Relaxed surfaces of CaNi4Ga2 (P42/mnm)

Miller indices refer to the conventional cell with roughly a = 7.3 Å, c = 3.8 Å. A slab's termination, or an adsorbate's site, needn't be the most stable one. Unless it was free, the lattice is the bulk crystal's, which may come from another functional.

A (310) slab (8 Ca, 16 Ga and 32 Ni atoms), relaxed in r2SCAN:
56
Lattice="3.778 0 0 0 22.7904 0 0 0 23.8947" pbc="T T F"
Ga 1.889 22.486 7.481
Ga 0 19.516 8.147
Ni 1.889 6.741 8.21
Ca 1.889 13.089 8.248
Ca 0 2.179 8.287
Ga 0 8.124 8.535
Ni 0 16.705 8.524
Ni 1.889 18.113 8.519
Ni 0 21.937 8.597
Ni 0 5.569 8.862
Ni 0 10.896 8.972
Ni 1.889 9.344 9.158
Ni 1.889 20.502 9.267
Ga 1.889 4.306 9.46
Ga 1.889 15.942 9.708
Ni 1.889 0.091 9.936
Ga 0 12.708 10.491
Ni 1.889 11.207 10.582
Ni 0 9.426 10.77
Ni 0 15.077 10.772
Ca 0 18.157 10.807
Ca 1.889 6.859 10.86
Ni 0 21.433 10.862
Ga 0 1.106 10.986
Ni 0 4.194 11.018
Ni 1.889 2.527 11.086
Ni 1.889 13.651 11.641
Ga 1.889 20.271 11.688
Ga 1.889 9.357 12.207
Ni 1.889 15.977 12.254
Ni 1.889 4.31 12.809
Ni 0 2.643 12.876
Ga 0 5.731 12.909
Ni 0 8.194 13.033
Ca 1.889 22.769 13.035
Ca 0 11.47 13.087
Ni 0 14.55 13.123
Ni 0 20.201 13.125
Ni 1.889 18.421 13.313
Ga 0 16.92 13.404
Ni 1.889 6.746 13.959
Ga 1.889 13.685 14.186
Ga 1.889 2.532 14.434
Ni 1.889 9.126 14.628
Ni 1.889 20.283 14.737
Ni 0 18.732 14.923
Ni 0 1.268 15.033
Ni 0 7.69 15.298
Ni 1.889 11.514 15.376
Ni 0 12.923 15.371
Ga 0 21.503 15.36
Ca 0 4.658 15.608
Ca 1.889 16.538 15.647
Ni 1.889 0.096 15.685
Ga 0 10.112 15.748
Ga 1.889 7.142 16.413

A (310) slab with H2O added as an adsorbate (16 Ca, 32 Ga, 2 H, 64 Ni and 1 O atoms), relaxed in r2SCAN with the first 56 atoms held:
115
Lattice="7.5561 0 0 0 22.7904 0 0 0 23.8947" pbc="T T F"
Ga 1.889 22.486 6.231
Ga 5.667 22.486 6.231
Ga 0 19.516 6.897
Ga 3.778 19.516 6.897
Ca 0 2.179 7.037
Ca 3.778 2.179 7.037
Ni 1.889 6.741 6.96
Ni 5.667 6.741 6.96
Ca 1.889 13.089 6.998
Ca 5.667 13.089 6.998
Ga 0 8.124 7.285
Ga 3.778 8.124 7.285
Ni 0 16.705 7.274
Ni 3.778 16.705 7.274
Ni 1.889 18.113 7.269
Ni 5.667 18.113 7.269
Ni 0 21.937 7.347
Ni 3.778 21.937 7.347
Ni 0 5.569 7.612
Ni 3.778 5.569 7.612
Ni 0 10.896 7.722
Ni 3.778 10.896 7.722
Ni 1.889 9.344 7.908
Ni 5.667 9.344 7.908
Ni 1.889 20.502 8.017
Ni 5.667 20.502 8.017
Ga 1.889 4.306 8.21
Ga 5.667 4.306 8.21
Ga 1.889 15.942 8.458
Ga 5.667 15.942 8.458
Ni 1.889 0.091 8.686
Ni 5.667 0.091 8.686
Ga 0 12.708 9.241
Ga 3.778 12.708 9.241
Ni 1.889 11.207 9.332
Ni 5.667 11.207 9.332
Ni 0 9.426 9.52
Ni 3.778 9.426 9.52
Ni 0 15.077 9.522
Ni 3.778 15.077 9.522
Ca 1.889 6.859 9.61
Ca 5.667 6.859 9.61
Ca 0 18.157 9.557
Ca 3.778 18.157 9.557
Ni 0 21.433 9.612
Ni 3.778 21.433 9.612
Ga 0 1.106 9.736
Ga 3.778 1.106 9.736
Ni 1.889 2.527 9.836
Ni 5.667 2.527 9.836
Ni 0 4.194 9.768
Ni 3.778 4.194 9.768
Ni 1.889 13.651 10.391
Ni 5.667 13.651 10.391
Ga 1.889 20.271 10.438
Ga 5.667 20.271 10.438
Ga 1.889 9.358 10.945
Ga 5.667 9.354 10.96
Ni 1.889 15.975 11.003
Ni 5.667 15.977 11.006
Ni 1.889 4.32 11.541
Ni 3.813 2.647 11.616
Ni 7.521 2.647 11.616
Ni 5.667 4.314 11.551
Ga 0.005 5.73 11.685
Ga 3.773 5.729 11.685
Ni 0.006 8.199 11.794
Ni 3.772 8.199 11.795
Ca 0.001 11.47 11.839
Ca 3.777 11.47 11.838
Ca 1.889 22.722 11.781
Ca 5.667 22.782 11.792
Ni 3.779 14.549 11.869
Ni 7.555 14.549 11.87
Ni 0.001 20.211 11.884
Ni 3.777 20.211 11.884
Ni 1.889 18.422 12.066
Ni 5.667 18.424 12.062
Ga 0.002 16.922 12.15
Ga 3.776 16.922 12.151
Ni 1.889 6.743 12.748
Ni 5.667 6.758 12.695
Ga 1.889 13.683 12.936
Ga 5.667 13.681 12.937
Ga 1.889 2.473 13.031
Ga 5.667 2.551 13.224
Ni 1.889 9.14 13.355
Ni 5.668 9.122 13.381
Ni 1.889 20.279 13.504
Ni 5.667 20.295 13.487
Ni 3.786 18.731 13.673
Ni 7.548 18.731 13.673
Ni 0.012 1.29 13.796
Ni 3.766 1.29 13.796
Ni 3.791 7.677 14.061
Ni 7.543 7.674 14.06
Ni 1.888 11.512 14.132
Ni 5.669 11.515 14.131
Ni 0.001 12.931 14.123
Ni 3.777 12.926 14.123
Ga 0.002 21.519 14.12
Ga 3.776 21.52 14.12
Ni 1.889 0.123 14.447
Ni 5.667 0.123 14.44
Ca 0.069 4.642 14.406
Ca 3.709 4.643 14.406
Ca 1.889 16.527 14.393
Ca 5.668 16.531 14.392
Ga 3.781 10.112 14.492
Ga 7.553 10.109 14.495
Ga 5.667 7.039 15.159
Ga 1.889 7.365 15.219
H 1.891 2.738 15.66
O 1.89 3.698 15.916
H 1.891 3.743 16.882

A (310) slab with H2O added as an adsorbate (16 Ca, 32 Ga, 2 H, 64 Ni and 1 O atoms), relaxed in r2SCAN with the first 56 atoms held:
115
Lattice="7.5561 0 0 0 22.7904 0 0 0 23.8947" pbc="T T F"
Ga 1.889 22.486 6.231
Ga 5.667 22.486 6.231
Ga 0 19.516 6.897
Ga 3.778 19.516 6.897
Ca 0 2.179 7.037
Ca 3.778 2.179 7.037
Ni 1.889 6.741 6.96
Ni 5.667 6.741 6.96
Ca 1.889 13.089 6.998
Ca 5.667 13.089 6.998
Ga 0 8.124 7.285
Ga 3.778 8.124 7.285
Ni 0 16.705 7.274
Ni 3.778 16.705 7.274
Ni 1.889 18.113 7.269
Ni 5.667 18.113 7.269
Ni 0 21.937 7.347
Ni 3.778 21.937 7.347
Ni 0 5.569 7.612
Ni 3.778 5.569 7.612
Ni 0 10.896 7.722
Ni 3.778 10.896 7.722
Ni 1.889 9.344 7.908
Ni 5.667 9.344 7.908
Ni 1.889 20.502 8.017
Ni 5.667 20.502 8.017
Ga 1.889 4.306 8.21
Ga 5.667 4.306 8.21
Ga 1.889 15.942 8.458
Ga 5.667 15.942 8.458
Ni 1.889 0.091 8.686
Ni 5.667 0.091 8.686
Ga 0 12.708 9.241
Ga 3.778 12.708 9.241
Ni 1.889 11.207 9.332
Ni 5.667 11.207 9.332
Ni 0 9.426 9.52
Ni 3.778 9.426 9.52
Ni 0 15.077 9.522
Ni 3.778 15.077 9.522
Ca 1.889 6.859 9.61
Ca 5.667 6.859 9.61
Ca 0 18.157 9.557
Ca 3.778 18.157 9.557
Ni 0 21.433 9.612
Ni 3.778 21.433 9.612
Ga 0 1.106 9.736
Ga 3.778 1.106 9.736
Ni 1.889 2.527 9.836
Ni 5.667 2.527 9.836
Ni 0 4.194 9.768
Ni 3.778 4.194 9.768
Ni 1.889 13.651 10.391
Ni 5.667 13.651 10.391
Ga 1.889 20.271 10.438
Ga 5.667 20.271 10.438
Ga 1.891 9.354 10.955
Ga 5.665 9.354 10.955
Ni 1.892 15.977 11.007
Ni 5.664 15.977 11.007
Ni 0 2.642 11.628
Ni 3.778 2.641 11.628
Ni 1.89 4.304 11.554
Ni 5.666 4.304 11.554
Ga 0 5.726 11.658
Ga 3.778 5.729 11.661
Ni 0 8.188 11.781
Ni 3.778 8.189 11.783
Ca 0 11.458 11.823
Ca 3.778 11.467 11.842
Ca 1.89 22.773 11.785
Ca 5.666 22.773 11.785
Ni 0 14.548 11.87
Ni 3.778 14.544 11.87
Ni 0 20.227 11.866
Ni 3.778 20.203 11.879
Ga 0 16.922 12.146
Ni 1.893 18.422 12.063
Ni 5.663 18.422 12.063
Ga 3.778 16.913 12.183
Ni 1.887 6.745 12.708
Ni 5.669 6.745 12.708
Ga 1.888 13.679 12.939
Ga 5.668 13.678 12.938
Ga 1.889 2.534 13.192
Ga 5.667 2.534 13.192
Ni 1.89 9.125 13.371
Ni 5.666 9.125 13.372
Ni 1.891 20.288 13.486
Ni 5.665 20.288 13.485
Ni 0 18.762 13.646
Ni 3.778 18.741 13.683
Ni 0 1.272 13.784
Ni 3.778 1.272 13.787
Ni 0 7.693 14.05
Ni 3.778 7.684 14.049
Ni 1.897 11.506 14.139
Ni 5.659 11.506 14.139
Ni 0 12.88 14.109
Ni 3.778 12.922 14.129
Ga 0 21.51 14.111
Ga 3.778 21.513 14.112
Ni 1.888 0.101 14.435
Ni 5.668 0.101 14.435
Ca 0 4.661 14.36
Ca 3.778 4.659 14.363
Ca 5.72 16.546 14.441
Ca 1.836 16.55 14.443
Ga 0 10.114 14.497
Ga 3.778 10.101 14.506
Ga 1.888 7.135 15.165
Ga 5.668 7.135 15.165
H 0 14.568 15.223
O -0.001 15.45 15.766
H -0.001 15.164 16.689

A (310) slab with NH3 added as an adsorbate (16 Ca, 32 Ga, 3 H, 1 N and 64 Ni atoms), relaxed in r2SCAN with the first 56 atoms held:
116
Lattice="7.5561 0 0 0 22.7904 0 0 0 23.8947" pbc="T T F"
Ga 1.889 22.486 6.231
Ga 5.667 22.486 6.231
Ga 0 19.516 6.897
Ga 3.778 19.516 6.897
Ca 0 2.179 7.037
Ca 3.778 2.179 7.037
Ni 1.889 6.741 6.96
Ni 5.667 6.741 6.96
Ca 1.889 13.089 6.998
Ca 5.667 13.089 6.998
Ga 0 8.124 7.285
Ga 3.778 8.124 7.285
Ni 0 16.705 7.274
Ni 3.778 16.705 7.274
Ni 1.889 18.113 7.269
Ni 5.667 18.113 7.269
Ni 0 21.937 7.347
Ni 3.778 21.937 7.347
Ni 0 5.569 7.612
Ni 3.778 5.569 7.612
Ni 0 10.896 7.722
Ni 3.778 10.896 7.722
Ni 1.889 9.344 7.908
Ni 5.667 9.344 7.908
Ni 1.889 20.502 8.017
Ni 5.667 20.502 8.017
Ga 1.889 4.306 8.21
Ga 5.667 4.306 8.21
Ga 1.889 15.942 8.458
Ga 5.667 15.942 8.458
Ni 1.889 0.091 8.686
Ni 5.667 0.091 8.686
Ga 0 12.708 9.241
Ga 3.778 12.708 9.241
Ni 1.889 11.207 9.332
Ni 5.667 11.207 9.332
Ni 0 9.426 9.52
Ni 3.778 9.426 9.52
Ni 0 15.077 9.522
Ni 3.778 15.077 9.522
Ca 1.889 6.859 9.61
Ca 5.667 6.859 9.61
Ca 0 18.157 9.557
Ca 3.778 18.157 9.557
Ni 0 21.433 9.612
Ni 3.778 21.433 9.612
Ga 0 1.106 9.736
Ga 3.778 1.106 9.736
Ni 1.889 2.527 9.836
Ni 5.667 2.527 9.836
Ni 0 4.194 9.768
Ni 3.778 4.194 9.768
Ni 1.889 13.651 10.391
Ni 5.667 13.651 10.391
Ga 1.889 20.271 10.438
Ga 5.667 20.271 10.438
Ga 1.889 9.356 10.956
Ga 5.667 9.355 10.956
Ni 1.888 15.974 11
Ni 5.666 15.978 11.011
Ni 0 2.641 11.628
Ni 3.778 2.641 11.628
Ni 1.889 4.304 11.555
Ni 5.667 4.305 11.555
Ga 0 5.729 11.659
Ga 3.778 5.729 11.66
Ni 0 8.19 11.783
Ni 3.777 8.19 11.783
Ca 3.78 11.465 11.837
Ca 7.554 11.465 11.835
Ca 1.889 22.77 11.787
Ca 5.667 22.771 11.785
Ni 3.781 14.546 11.868
Ni 7.553 14.545 11.868
Ni 0.001 20.21 11.875
Ni 3.777 20.21 11.876
Ni 1.888 18.426 12.061
Ni 5.666 18.417 12.058
Ga 0.015 16.915 12.162
Ga 3.761 16.916 12.162
Ni 1.889 6.745 12.71
Ni 5.667 6.748 12.709
Ga 1.889 13.686 12.93
Ga 5.667 13.683 12.942
Ga 1.889 2.533 13.192
Ga 5.667 2.533 13.192
Ni 1.889 9.127 13.373
Ni 5.667 9.131 13.374
Ni 1.889 20.28 13.494
Ni 5.667 20.287 13.483
Ni 3.786 18.74 13.668
Ni 7.546 18.74 13.667
Ni 0 1.27 13.785
Ni 3.778 1.27 13.785
Ni 0 7.695 14.051
Ni 3.778 7.693 14.051
Ni 1.89 11.514 14.133
Ni 5.665 11.51 14.143
Ni 3.778 12.911 14.115
Ni 7.555 12.905 14.112
Ga 0 21.508 14.111
Ga 3.777 21.508 14.111
Ni 1.889 0.099 14.436
Ni 5.667 0.1 14.434
Ca 0 4.661 14.36
Ca 3.778 4.661 14.36
Ca 5.664 16.536 14.368
Ga 0.002 10.118 14.501
Ga 3.776 10.114 14.504
Ca 1.886 16.581 14.499
Ga 1.889 7.134 15.165
Ga 5.667 7.137 15.165
H 1.041 14.363 16.237
H 2.634 14.388 16.333
N 1.819 14.993 16.445
H 1.757 15.233 17.43

A (310) slab (16 Ca, 32 Ga and 64 Ni atoms), relaxed in r2SCAN with the first 56 atoms held:
112
Lattice="7.5561 0 0 0 22.7904 0 0 0 23.8947" pbc="T T F"
Ga 1.889 22.486 6.231
Ga 5.667 22.486 6.231
Ga 0 19.516 6.897
Ga 3.778 19.516 6.897
Ca 0 2.179 7.037
Ca 3.778 2.179 7.037
Ni 1.889 6.741 6.96
Ni 5.667 6.741 6.96
Ca 1.889 13.089 6.998
Ca 5.667 13.089 6.998
Ga 0 8.124 7.285
Ga 3.778 8.124 7.285
Ni 0 16.705 7.274
Ni 3.778 16.705 7.274
Ni 1.889 18.113 7.269
Ni 5.667 18.113 7.269
Ni 0 21.937 7.347
Ni 3.778 21.937 7.347
Ni 0 5.569 7.612
Ni 3.778 5.569 7.612
Ni 0 10.896 7.722
Ni 3.778 10.896 7.722
Ni 1.889 9.344 7.908
Ni 5.667 9.344 7.908
Ni 1.889 20.502 8.017
Ni 5.667 20.502 8.017
Ga 1.889 4.306 8.21
Ga 5.667 4.306 8.21
Ga 1.889 15.942 8.458
Ga 5.667 15.942 8.458
Ni 1.889 0.091 8.686
Ni 5.667 0.091 8.686
Ga 0 12.708 9.241
Ga 3.778 12.708 9.241
Ni 1.889 11.207 9.332
Ni 5.667 11.207 9.332
Ni 0 9.426 9.52
Ni 3.778 9.426 9.52
Ni 0 15.077 9.522
Ni 3.778 15.077 9.522
Ca 1.889 6.859 9.61
Ca 5.667 6.859 9.61
Ca 0 18.157 9.557
Ca 3.778 18.157 9.557
Ni 0 21.433 9.612
Ni 3.778 21.433 9.612
Ga 0 1.106 9.736
Ga 3.778 1.106 9.736
Ni 1.889 2.527 9.836
Ni 5.667 2.527 9.836
Ni 0 4.194 9.768
Ni 3.778 4.194 9.768
Ni 1.889 13.651 10.391
Ni 5.667 13.651 10.391
Ga 1.889 20.271 10.438
Ga 5.667 20.271 10.438
Ga 1.889 9.356 10.956
Ga 5.667 9.358 10.957
Ni 1.889 15.973 11.003
Ni 5.667 15.975 11.004
Ni 0 2.641 11.629
Ni 3.778 2.641 11.629
Ni 1.889 4.305 11.556
Ni 5.667 4.305 11.556
Ga 0 5.729 11.66
Ga 3.778 5.729 11.66
Ni 0 8.192 11.783
Ni 3.778 8.192 11.783
Ca 0.003 11.469 11.838
Ca 3.775 11.469 11.838
Ca 1.889 22.769 11.786
Ca 5.667 22.769 11.785
Ni 3.78 14.547 11.869
Ni 7.555 14.546 11.869
Ni 0 20.203 11.877
Ni 3.778 20.203 11.877
Ni 1.889 18.42 12.06
Ni 5.667 18.418 12.06
Ga 0.004 16.916 12.151
Ga 3.774 16.917 12.151
Ni 1.889 6.748 12.708
Ni 5.667 6.747 12.709
Ga 1.889 13.692 12.942
Ga 5.667 13.678 12.934
Ga 1.889 2.532 13.192
Ga 5.667 2.532 13.192
Ni 1.889 9.129 13.374
Ni 5.667 9.128 13.375
Ni 1.889 20.279 13.489
Ni 5.667 20.282 13.486
Ni 3.781 18.728 13.671
Ni 7.553 18.728 13.67
Ni 0 1.266 13.783
Ni 3.778 1.266 13.783
Ni 0 7.691 14.05
Ni 3.778 7.691 14.049
Ni 1.89 11.514 14.128
Ni 5.667 11.511 14.129
Ni 0 12.926 14.121
Ni 3.778 12.927 14.122
Ga 0 21.504 14.11
Ga 3.778 21.504 14.11
Ni 1.889 0.096 14.434
Ni 5.667 0.095 14.433
Ca 0 4.66 14.361
Ca 3.778 4.66 14.361
Ca 5.667 16.523 14.389
Ca 1.889 16.553 14.406
Ga 0.001 10.115 14.499
Ga 3.777 10.114 14.499
Ga 1.889 7.136 15.165
Ga 5.667 7.139 15.166

A (221) slab (20 Ca, 40 Ga and 80 Ni atoms), relaxed in r2SCAN with the first 42 atoms held:
140
Lattice="10.4419 0 0 0.4936 17.7919 0 0 0 25.5825" pbc="T T F"
Ni 8.606 3.251 10.912
Ni 7.276 5.629 10.912
Ni 3.632 12.147 10.912
Ni 2.302 14.525 10.912
Ga 9.577 5.355 11.511
Ga 4.603 14.251 11.511
Ca 5.468 3.057 11.735
Ca 0.494 11.953 11.735
Ga 1.359 0.76 11.959
Ga 6.826 9.656 11.959
Ni 3.66 0.485 12.558
Ni 2.33 2.864 12.558
Ni 9.127 9.381 12.558
Ni 7.798 11.76 12.558
Ni 10.248 2.488 12.718
Ni 7.486 7.428 12.718
Ni 5.273 11.384 12.718
Ni 2.511 16.323 12.718
Ga 7.947 1.833 12.791
Ga 5.723 5.81 12.791
Ca 4.348 8.27 12.791
Ga 2.972 10.729 12.791
Ga 0.749 14.706 12.791
Ca 9.815 17.166 12.791
Ni 6.184 0.216 12.864
Ni 3.422 5.155 12.864
Ni 1.21 9.112 12.864
Ni 8.89 14.051 12.864
Ni 0.898 4.78 13.025
Ni 10.01 7.158 13.025
Ni 6.365 13.676 13.025
Ni 5.036 16.054 13.025
Ga 1.869 6.884 13.624
Ga 7.337 15.78 13.624
Ca 8.202 4.586 13.847
Ca 3.227 13.482 13.847
Ga 4.093 2.288 14.071
Ga 9.56 11.184 14.071
Ni 6.393 2.014 14.67
Ni 5.064 4.392 14.67
Ni 1.419 10.91 14.67
Ni 10.532 13.288 14.67
Ca 10.382 17.474 7.247
Ga 1.439 6.639 7.709
Ga 6.951 15.567 7.658
Ca 9.358 5.16 8.393
Ca 4.352 14.181 8.373
Ga 0.116 2.561 8.605
Ni 1.806 4.395 8.634
Ni 10.147 8.104 8.636
Ni 7.292 13.327 8.624
Ni 9.025 15.066 8.591
Ga 2.755 16.551 8.602
Ni 5.236 17.052 8.62
Ni 7.629 17.589 8.584
Ni 3.504 6.105 8.656
Ga 7.754 7.514 8.702
Ni 2.046 8.685 8.664
Ga 5.503 11.582 8.697
Ni 8.303 1.926 8.804
Ni 5.952 6.039 8.83
Ni 3.298 10.809 8.825
Ni 1.021 14.965 8.801
Ni 5.799 1.728 8.983
Ni 4.511 3.979 8.991
Ni 0.774 10.669 8.985
Ni 9.985 12.92 8.975
Ga 6.865 3.834 9.212
Ga 1.901 12.743 9.204
Ca 2.832 1.58 9.309
Ca 8.248 10.452 9.274
Ga 4.278 8.239 9.39
Ga 9.533 17.002 9.876
Ni 9.983 1.284 10.528
Ni 6.31 7.821 10.548
Ni 5.001 10.183 10.542
Ni 1.355 16.731 10.522
Ga 5.146 0.296 10.717
Ni 7.468 0.871 10.725
Ni 0.652 3.582 10.743
Ga 2.945 4.239 10.71
Ni 4.657 5.909 10.733
Ca 1.657 6.772 10.701
Ga 10.622 9.202 10.696
Ni 2.501 9.784 10.728
Ga 8.43 13.114 10.704
Ni 10.133 14.797 10.721
Ca 7.034 15.602 10.674
Ni 3.896 16.471 10.736
Ni 8.888 7.587 10.788
Ni 6.147 12.502 10.783
Ni 4.8 0.068 14.847
Ni 2.549 4.037 14.8
Ni 10.25 8.953 14.794
Ni 4.038 10.63 14.85
Ni 8.043 12.957 14.839
Ca 1.661 0.937 14.908
Ni 9.005 1.743 14.861
Ga 0.265 3.425 14.878
Ni 6.195 6.756 14.855
Ga 8.516 7.337 14.886
Ca 7.039 9.767 14.882
Ga 5.75 12.3 14.873
Ni 1.227 15.668 14.857
Ga 3.549 16.244 14.865
Ni 3.695 6.356 15.04
Ni 2.385 8.718 15.034
Ni 9.154 15.255 15.054
Ni 7.834 17.6 15.06
Ga 10.098 17.329 15.706
Ga 4.417 8.3 16.193
Ca 0.447 6.088 16.308
Ca 5.863 14.959 16.274
Ga 6.794 3.796 16.378
Ga 1.83 12.705 16.371
Ni 9.152 3.619 16.607
Ni 7.922 5.87 16.597
Ni 4.185 12.56 16.592
Ni 2.896 14.812 16.6
Ni 7.674 1.575 16.781
Ni 5.397 5.731 16.758
Ni 2.743 10.5 16.752
Ni 10.834 14.614 16.779
Ga 3.192 4.957 16.886
Ni 6.649 7.854 16.919
Ni 8.99 8.436 16.946
Ga 0.941 9.025 16.881
Ni 5.191 10.434 16.927
Ni 6.889 12.144 16.949
Ni 10.113 1.473 16.992
Ni 1.403 3.212 16.958
Ga 8.579 13.978 16.977
Ni 1.56 16.742 16.999
Ni 3.953 17.279 16.962
Ga 6.434 17.78 16.981
Ca 4.343 2.358 17.209
Ca 9.779 11.379 17.19
Ga 1.744 0.972 17.924
Ga 7.256 9.9 17.874
Ca 9.249 16.858 18.335

A (221) slab (20 Ca, 40 Ga and 80 Ni atoms), relaxed in r2SCAN with the first 77 atoms held:
140
Lattice="10.4419 0 0 0.4936 17.7919 0 0 0 25.5825" pbc="T T F"
Ca 10.382 17.474 5.997
Ga 6.951 15.567 6.408
Ga 1.439 6.639 6.459
Ca 9.358 5.16 7.143
Ca 4.352 14.181 7.123
Ni 9.025 15.066 7.341
Ni 7.629 17.589 7.334
Ga 0.116 2.561 7.355
Ni 1.806 4.395 7.384
Ni 3.504 6.105 7.406
Ni 10.147 8.104 7.386
Ni 2.046 8.685 7.414
Ga 5.503 11.582 7.447
Ni 7.292 13.327 7.374
Ga 2.755 16.551 7.352
Ni 5.236 17.052 7.37
Ga 7.754 7.514 7.452
Ni 8.303 1.926 7.554
Ni 5.952 6.039 7.58
Ni 3.298 10.809 7.575
Ni 1.021 14.965 7.551
Ni 5.799 1.728 7.733
Ni 4.511 3.979 7.741
Ni 0.774 10.669 7.735
Ni 9.985 12.92 7.725
Ga 6.865 3.834 7.962
Ca 8.248 10.452 8.024
Ga 1.901 12.743 7.954
Ca 2.832 1.58 8.059
Ga 4.278 8.239 8.14
Ga 9.533 17.002 8.626
Ni 9.983 1.284 9.278
Ni 6.31 7.821 9.298
Ni 5.001 10.183 9.292
Ni 1.355 16.731 9.272
Ga 10.622 9.202 9.446
Ca 7.034 15.602 9.424
Ga 5.146 0.296 9.467
Ni 7.468 0.871 9.475
Ni 0.652 3.582 9.493
Ga 2.945 4.239 9.46
Ni 4.657 5.909 9.483
Ca 1.657 6.772 9.451
Ni 8.888 7.587 9.538
Ni 2.501 9.784 9.478
Ni 6.147 12.502 9.533
Ga 8.43 13.114 9.454
Ni 10.133 14.797 9.471
Ni 3.896 16.471 9.486
Ni 8.606 3.251 9.662
Ni 7.276 5.629 9.662
Ni 3.632 12.147 9.662
Ni 2.302 14.525 9.662
Ga 9.577 5.355 10.261
Ga 4.603 14.251 10.261
Ca 5.468 3.057 10.485
Ca 0.494 11.953 10.485
Ga 1.359 0.76 10.709
Ga 6.826 9.656 10.709
Ni 3.66 0.485 11.308
Ni 2.33 2.864 11.308
Ni 9.127 9.381 11.308
Ni 7.798 11.76 11.308
Ga 7.947 1.833 11.541
Ni 10.248 2.488 11.468
Ga 5.723 5.81 11.541
Ni 7.486 7.428 11.468
Ca 4.348 8.27 11.541
Ga 2.972 10.729 11.541
Ni 5.273 11.384 11.468
Ga 0.749 14.706 11.541
Ni 2.511 16.323 11.468
Ca 9.815 17.166 11.541
Ni 6.184 0.216 11.614
Ni 3.422 5.155 11.614
Ni 1.21 9.112 11.614
Ni 8.89 14.051 11.614
Ni 0.927 4.792 11.716
Ni 10.033 7.168 11.74
Ni 6.389 13.689 11.744
Ni 5.061 16.075 11.72
Ga 1.774 6.828 12.571
Ga 7.239 15.729 12.557
Ca 8.165 4.574 12.702
Ca 3.203 13.46 12.7
Ga 4.147 2.309 12.884
Ga 9.577 11.202 12.897
Ni 6.442 2.068 13.488
Ni 2.572 4.06 13.543
Ni 5.129 4.391 13.496
Ni 10.278 8.957 13.539
Ni 1.442 10.965 13.493
Ni 10.596 13.292 13.485
Ni 4.837 0.072 13.596
Ni 9.037 1.76 13.613
Ga 0.297 3.468 13.611
Ni 6.222 6.766 13.611
Ga 8.561 7.344 13.628
Ca 7.048 9.773 13.629
Ni 4.059 10.65 13.606
Ga 5.78 12.336 13.616
Ni 8.062 12.985 13.59
Ni 1.258 15.684 13.608
Ga 3.604 16.248 13.6
Ca 1.689 0.952 13.654
Ni 3.743 6.363 13.782
Ni 2.414 8.755 13.775
Ni 9.201 15.265 13.79
Ni 7.871 17.636 13.797
Ga 10.121 17.34 14.454
Ga 4.426 8.307 14.949
Ga 1.861 12.723 15.241
Ga 6.83 3.815 15.256
Ca 0.381 6.05 15.321
Ca 5.791 14.92 15.288
Ni 9.193 3.612 15.364
Ni 7.929 5.909 15.36
Ni 4.215 12.539 15.352
Ni 2.902 14.848 15.355
Ni 5.417 5.762 15.537
Ni 2.776 10.498 15.53
Ni 7.717 1.581 15.557
Ga 3.208 4.97 15.624
Ga 0.958 9.031 15.62
Ni 0.415 14.645 15.552
Ni 10.147 1.47 15.744
Ni 1.422 3.222 15.702
Ni 6.657 7.882 15.675
Ni 9.004 8.446 15.695
Ni 5.22 10.426 15.682
Ni 6.912 12.149 15.697
Ga 8.596 14.003 15.715
Ni 3.972 17.296 15.704
Ga 6.468 17.783 15.718
Ni 1.576 16.773 15.751
Ca 4.372 2.368 16.009
Ca 9.803 11.398 16
Ga 7.286 9.915 16.63
Ga 1.777 0.992 16.683
Ca 9.289 16.878 17.097
